Relaxed surfaces of SnAuF9 (P-3)

Miller indices refer to the conventional cell with roughly a = 5.0 Å, c = 13.7 Å. A slab's termination, or an adsorbate's site, needn't be the most stable one. Unless it was free, the lattice is the bulk crystal's, which may come from another functional.

A (0001) slab (2 Au, 18 F and 2 Sn atoms), relaxed in r2SCAN+rVV10:
22
Lattice="4.9581 0 0 -2.479 4.2938 0 0 0 25.1336" pbc="T T F"
F 1.587 0.077 7.06
F 4.098 1.336 7.06
F 1.752 2.881 7.06
Sn 0 2.863 7.746
F 0.833 1.554 9.274
F -1.549 2.795 9.274
F 0.717 4.238 9.274
Au 2.479 1.431 10.357
F 1.602 0.17 11.429
F 4.01 1.302 11.429
F 1.825 2.821 11.429
F 0.654 1.473 13.704
F -1.531 2.991 13.704
F 0.877 4.124 13.704
Au 0 2.863 14.777
F 1.763 0.056 15.859
F 4.028 1.498 15.859
F 1.646 2.74 15.859
Sn 2.479 1.431 17.388
F 0.727 1.413 18.073
F -1.619 2.958 18.073
F 0.892 4.217 18.073

A (0001) slab (2 Au, 18 F and 2 Sn atoms), relaxed in r2SCAN+rVV10:
22
Lattice="4.9581 0 0 -2.479 4.2938 0 0 0 25.0963" pbc="T T F"
F 0.647 1.474 7.133
F -1.526 2.997 7.133
F 0.879 4.117 7.133
Au 0 2.863 8.208
F 1.763 0.068 9.277
F 4.018 1.493 9.277
F 1.656 2.733 9.277
Sn 2.479 1.431 10.824
F 0.696 1.447 11.435
F -1.574 2.967 11.435
F 0.878 4.173 11.435
F 1.602 0.12 13.661
F 4.053 1.327 13.661
F 1.783 2.847 13.661
Sn 0 2.863 14.273
F 0.823 1.561 15.82
F -1.539 2.801 15.82
F 0.716 4.226 15.82
Au 2.479 1.431 16.888
F 1.6 0.177 17.963
F 4.005 1.297 17.963
F 1.832 2.82 17.963

A (0001) slab (4 Au, 36 F and 4 Sn atoms), relaxed in r2SCAN+rVV10 with the first 22 atoms held:
44
Lattice="4.9581 0 0 -2.479 4.2938 0 0 0 38.1739" pbc="T T F"
F 1.601 0.121 13.66
F 4.052 1.326 13.66
F 1.783 2.846 13.66
Sn 0 2.863 14.271
F 0.821 1.56 15.817
F -1.539 2.802 15.817
F 0.717 4.225 15.817
Au 2.479 1.431 16.885
F 1.599 0.173 17.956
F 4.009 1.298 17.956
F 1.829 2.823 17.956
F 0.65 1.471 20.218
F -1.53 2.996 20.218
F 0.88 4.121 20.218
Au 0 2.863 21.289
F 1.762 0.069 22.357
F 4.018 1.492 22.357
F 1.658 2.734 22.357
Sn 2.479 1.431 23.903
F 0.696 1.447 24.514
F -1.573 2.967 24.514
F 0.878 4.173 24.514
F 0.647 1.474 7.133
F -1.526 2.997 7.133
F 0.879 4.117 7.133
Au 0 2.863 8.208
F 1.763 0.068 9.277
F 4.018 1.493 9.277
F 1.656 2.733 9.277
Sn 2.479 1.431 10.824
F 0.696 1.447 11.435
F -1.574 2.967 11.435
F 0.878 4.173 11.435
F 1.602 0.12 26.739
F 4.053 1.327 26.739
F 1.783 2.847 26.739
Sn 0 2.863 27.35
F 0.823 1.561 28.897
F -1.539 2.801 28.897
F 0.716 4.226 28.897
Au 2.479 1.431 29.966
F 1.6 0.177 31.041
F 4.005 1.297 31.041
F 1.832 2.82 31.041
